Relaxed surfaces of Nd2Ga2Sb (R-3m)

Miller indices refer to the conventional cell with roughly a = 4.3 Å, c = 25.0 Å. A slab's termination, or an adsorbate's site, needn't be the most stable one. Unless it was free, the lattice is the bulk crystal's, which may come from another functional.

A (01-15) slab (10 Ga, 10 Nd and 5 Sb atoms), relaxed in r2SCAN:
25
Lattice="4.3365 0 0 2.1683 10.2444 0 0 0 28.2268" pbc="T T F"
Ga 4.336 3.423 7.903
Nd 2.168 5.706 8.049
Sb 4.336 8.001 7.961
Nd 2.168 10.211 8.443
Ga 2.168 2.383 8.598
Ga 2.168 1.021 10.746
Nd 4.337 3.403 11.029
Sb 2.168 5.671 11.136
Nd 4.336 7.918 11.233
Ga 2.168 10.242 11.558
Ga 2.168 8.989 13.734
Nd 2.169 1.103 13.955
Sb 4.337 3.361 14.113
Nd 2.167 5.618 14.272
Ga 4.337 7.977 14.493
Ga 4.337 6.723 16.668
Nd 2.168 9.047 16.993
Sb 2.168 1.05 17.09
Nd 4.336 3.318 17.197
Ga 2.168 5.7 17.481
Ga 2.169 4.338 19.628
Nd 4.337 6.755 19.784
Nd 2.169 1.015 20.177
Ga 4.337 3.298 20.324
Sb 2.169 8.965 20.266

A (01-18) slab (12 Ga, 12 Nd and 6 Sb atoms), relaxed in r2SCAN with the first 12 atoms held:
30
Lattice="4.3365 0 0 0 12.8867 0 0 0 29.4693" pbc="T T F"
Nd 0 6.283 12.255
Ga 0 9.692 12.487
Ga 2.168 8.538 13.05
Nd 2.168 11.947 13.282
Sb 0 1.212 13.95
Nd 2.168 3.364 14.619
Ga 2.168 6.774 14.85
Ga 0 5.619 15.414
Nd 0 9.028 15.645
Sb 2.168 11.18 16.314
Nd 0 0.446 16.982
Ga 0 3.855 17.214
Ga 0 2.92 7.915
Nd 2.168 4.984 8.59
Ga 2.168 1.82 8.658
Sb 0 7.184 9.07
Nd 2.168 9.19 9.995
Ga 2.168 12.577 10.116
Ga 0 11.478 10.692
Nd 0 1.889 10.945
Sb 2.168 4.117 11.571
Ga 2.168 2.679 17.775
Nd 2.168 6.037 18.031
Sb 0 8.26 18.739
Nd 2.168 10.496 19.304
Ga 2.168 0.882 19.598
Ga 0 12.589 20.035
Nd 0 3.106 20.175
Sb 2.168 5.125 21.288
Nd 0 7.176 21.517

A (1 1 -2 12) slab (14 Ga, 14 Nd and 7 Sb atoms), relaxed in r2SCAN:
35
Lattice="7.5111 0 0 2.5037 11.874 0 0 0 24.6296" pbc="T T F"
Sb 5.002 8.136 7.678
Nd 3.806 5.16 7.963
Nd 6.179 10.97 8.015
Ga 2.594 2.199 8.127
Ga 5.076 2.258 8.11
Sb 8.762 6.389 9.126
Ga 6.279 0.385 9.347
Nd 2.575 9.22 9.335
Ga 1.274 0.442 9.398
Nd 7.638 3.473 9.382
Nd 6.27 7.646 10.584
Sb 5.031 4.719 10.715
Ga 7.537 10.651 10.83
Ga 5.016 10.814 11.015
Nd 3.768 1.851 11.116
Nd 2.496 6.041 12.108
Ga 3.756 8.983 12.186
Sb 1.252 3.159 12.315
Ga 8.762 9.209 12.444
Nd 7.518 0.278 12.521
Nd 6.247 4.467 13.514
Ga 7.502 7.378 13.615
Ga 4.982 7.541 13.799
Sb 4.984 1.599 13.915
Nd 6.249 10.547 14.046
Nd 2.377 2.846 15.248
Ga 8.741 5.876 15.232
Ga 3.736 5.934 15.283
Nd 2.432 8.973 15.295
Sb 3.756 11.803 15.503
Ga 4.939 4.06 16.519
Ga 7.42 4.119 16.503
Nd 6.339 7.223 16.614
Nd 6.208 1.158 16.666
Sb 7.517 10.056 16.951

A (10-17) slab (12 Ga, 12 Nd and 6 Sb atoms), relaxed in r2SCAN:
30
Lattice="4.3365 0 0 -2.1683 11.9398 0 0 0 29.3365" pbc="T T F"
Ga -0.001 2.432 8.113
Sb -0.001 9.05 8.065
Nd 0.001 5.966 8.218
Nd 2.168 0.231 8.522
Ga 2.168 3.635 8.667
Ga 2.169 5.59 10.352
Nd 2.168 8.808 10.393
Sb -0.001 0.015 10.774
Nd 0 3.143 11.248
Ga 0 6.311 11.432
Ga 0.001 8.406 12.82
Nd -0.001 11.582 13.045
Sb 2.167 2.738 13.414
Nd 2.169 5.874 13.705
Ga 2.168 9.084 13.923
Ga 2.168 11.125 15.414
Nd -0.001 2.395 15.632
Sb 0.001 5.53 15.923
Nd 0.001 8.627 16.292
Ga -0.001 11.803 16.516
Ga 2.168 1.958 17.904
Nd 2.169 5.126 18.089
Sb 2.169 8.254 18.563
Nd 2.168 11.401 18.944
Ga -0.001 2.679 18.984
Ga 0 4.633 20.669
Nd 0.001 8.038 20.815
Nd 2.167 2.303 21.119
Ga 2.169 5.837 21.224
Sb 0.001 11.159 21.272
